Relaxed structures from a DFT study of W vacancy in W (Im-3m)

They can include metastable forms and reference structures, such as a clean host or a free molecule. Learned potentials proposed many of the starting structures, and made any amorphous part.

A periodic cell (W215), relaxed in r2SCAN:
215
Lattice="-9.507 9.507 9.507 9.507 -9.507 9.507 9.507 9.507 -9.507" pbc="T T T"
W 7.937 7.937 -7.937
W 6.347 6.347 -6.347
W 9.507 6.345 -6.345
W 6.345 9.507 -6.345
W 4.753 4.753 -4.753
W 7.924 4.758 -4.758
W 11.09 4.758 -4.758
W 4.758 7.924 -4.758
W 7.924 7.924 -4.752
W 4.758 11.09 -4.758
W 3.16 3.16 -3.16
W 6.334 3.17 -3.17
W 9.507 3.17 -3.17
W 12.68 3.17 -3.17
W 3.17 6.334 -3.17
W 6.337 6.337 -3.173
W 9.507 6.339 -3.171
W 3.17 9.507 -3.17
W 6.339 9.507 -3.171
W 3.17 12.68 -3.17
W 1.57 1.57 -1.57
W 4.755 1.583 -1.583
W 7.922 1.584 -1.584
W 11.092 1.584 -1.584
W 14.259 1.583 -1.583
W 4.749 4.749 -1.583
W 1.583 4.755 -1.583
W 7.921 4.753 -1.586
W 11.093 4.753 -1.586
W 1.584 7.922 -1.584
W 4.753 7.921 -1.586
W 7.922 7.922 -1.585
W 1.584 11.092 -1.584
W 4.753 11.093 -1.586
W 1.583 14.259 -1.583
W 3.139 0 0
W 6.331 0 0
W 9.507 0 0
W 12.683 0 0
W 15.875 0 0
W 0 3.139 0
W 3.162 3.162 0
W 6.336 3.168 0
W 9.507 3.169 0
W 12.678 3.168 0
W 0 6.331 0
W 3.168 6.336 0
W 6.337 6.337 0
W 9.507 6.338 0
W 0 9.507 0
W 3.169 9.507 0
W 6.338 9.507 0
W 0 12.683 0
W 3.168 12.678 0
W 0 15.875 0
W 1.57 -1.57 1.57
W 4.755 -1.583 1.583
W 7.922 -1.584 1.584
W 11.092 -1.584 1.584
W 14.259 -1.583 1.583
W -1.57 1.57 1.57
W 1.57 1.57 1.57
W 4.755 1.583 1.583
W 7.922 1.584 1.584
W 11.092 1.584 1.584
W 14.259 1.583 1.583
W 4.749 4.749 1.583
W -1.583 4.755 1.583
W 1.583 4.755 1.583
W 7.921 4.753 1.586
W 11.093 4.753 1.586
W -1.584 7.922 1.584
W 1.584 7.922 1.584
W 4.753 7.921 1.586
W 7.922 7.922 1.585
W -1.584 11.092 1.584
W 1.584 11.092 1.584
W 4.753 11.093 1.586
W -1.583 14.259 1.583
W 1.583 14.259 1.583
W 0 0 3.139
W 3.16 -3.16 3.16
W 6.334 -3.17 3.17
W 9.507 -3.17 3.17
W 12.68 -3.17 3.17
W 3.162 0 3.162
W 6.336 0 3.168
W 9.507 0 3.169
W 12.678 0 3.168
W -3.16 3.16 3.16
W 0 3.162 3.162
W 3.16 3.16 3.16
W 6.334 3.17 3.17
W 9.507 3.17 3.17
W 12.68 3.17 3.17
W -3.17 6.334 3.17
W 0 6.336 3.168
W 3.17 6.334 3.17
W 6.337 6.337 3.173
W 9.507 6.339 3.171
W -3.17 9.507 3.17
W 0 9.507 3.169
W 3.17 9.507 3.17
W 6.339 9.507 3.171
W -3.17 12.68 3.17
W 0 12.678 3.168
W 3.17 12.68 3.17
W 4.749 -1.583 4.749
W 4.749 1.583 4.749
W -1.583 4.749 4.749
W 1.583 4.749 4.749
W 4.753 -4.753 4.753
W 7.924 -4.758 4.758
W 11.09 -4.758 4.758
W 1.583 -1.583 4.755
W 7.921 -1.586 4.753
W 11.093 -1.586 4.753
W -1.583 1.583 4.755
W 1.583 1.583 4.755
W 7.921 1.586 4.753
W 11.093 1.586 4.753
W -4.753 4.753 4.753
W 4.753 4.753 4.753
W 7.924 4.758 4.758
W 11.09 4.758 4.758
W -4.758 7.924 4.758
W -1.586 7.921 4.753
W 1.586 7.921 4.753
W 4.758 7.924 4.758
W 7.924 7.924 4.752
W -4.758 11.09 4.758
W -1.586 11.093 4.753
W 1.586 11.093 4.753
W 4.758 11.09 4.758
W 6.347 -6.347 6.347
W 9.507 -6.345 6.345
W 3.17 -3.17 6.334
W 6.337 -3.173 6.337
W 9.507 -3.171 6.339
W 0 0 6.331
W 3.168 0 6.336
W 6.337 0 6.337
W 9.507 0 6.338
W -3.17 3.17 6.334
W 0 3.168 6.336
W 3.17 3.17 6.334
W 6.337 3.173 6.337
W 9.507 3.171 6.339
W -6.347 6.347 6.347
W -3.173 6.337 6.337
W 0 6.337 6.337
W 3.173 6.337 6.337
W 6.347 6.347 6.347
W 9.507 6.345 6.345
W -6.345 9.507 6.345
W -3.171 9.507 6.339
W 0 9.507 6.338
W 3.171 9.507 6.339
W 6.345 9.507 6.345
W 7.937 -7.937 7.937
W 4.758 -4.758 7.924
W 7.924 -4.752 7.924
W 1.584 -1.584 7.922
W 4.753 -1.586 7.921
W 7.922 -1.585 7.922
W -1.584 1.584 7.922
W 1.584 1.584 7.922
W 4.753 1.586 7.921
W 7.922 1.585 7.922
W -4.758 4.758 7.924
W -1.586 4.753 7.921
W 1.586 4.753 7.921
W 4.758 4.758 7.924
W 7.924 4.752 7.924
W -7.937 7.937 7.937
W -4.752 7.924 7.924
W -1.585 7.922 7.922
W 1.585 7.922 7.922
W 4.752 7.924 7.924
W 7.937 7.937 7.937
W 6.345 -6.345 9.507
W 3.17 -3.17 9.507
W 6.339 -3.171 9.507
W 0 0 9.507
W 3.169 0 9.507
W 6.338 0 9.507
W -3.17 3.17 9.507
W 0 3.169 9.507
W 3.17 3.17 9.507
W 6.339 3.171 9.507
W -6.345 6.345 9.507
W -3.171 6.339 9.507
W 0 6.338 9.507
W 3.171 6.339 9.507
W 6.345 6.345 9.507
W 4.758 -4.758 11.09
W 1.584 -1.584 11.092
W 4.753 -1.586 11.093
W -1.584 1.584 11.092
W 1.584 1.584 11.092
W 4.753 1.586 11.093
W -4.758 4.758 11.09
W -1.586 4.753 11.093
W 1.586 4.753 11.093
W 4.758 4.758 11.09
W 3.17 -3.17 12.68
W 0 0 12.683
W 3.168 0 12.678
W -3.17 3.17 12.68
W 0 3.168 12.678
W 3.17 3.17 12.68
W 1.583 -1.583 14.259
W -1.583 1.583 14.259
W 1.583 1.583 14.259
W 0 0 15.875
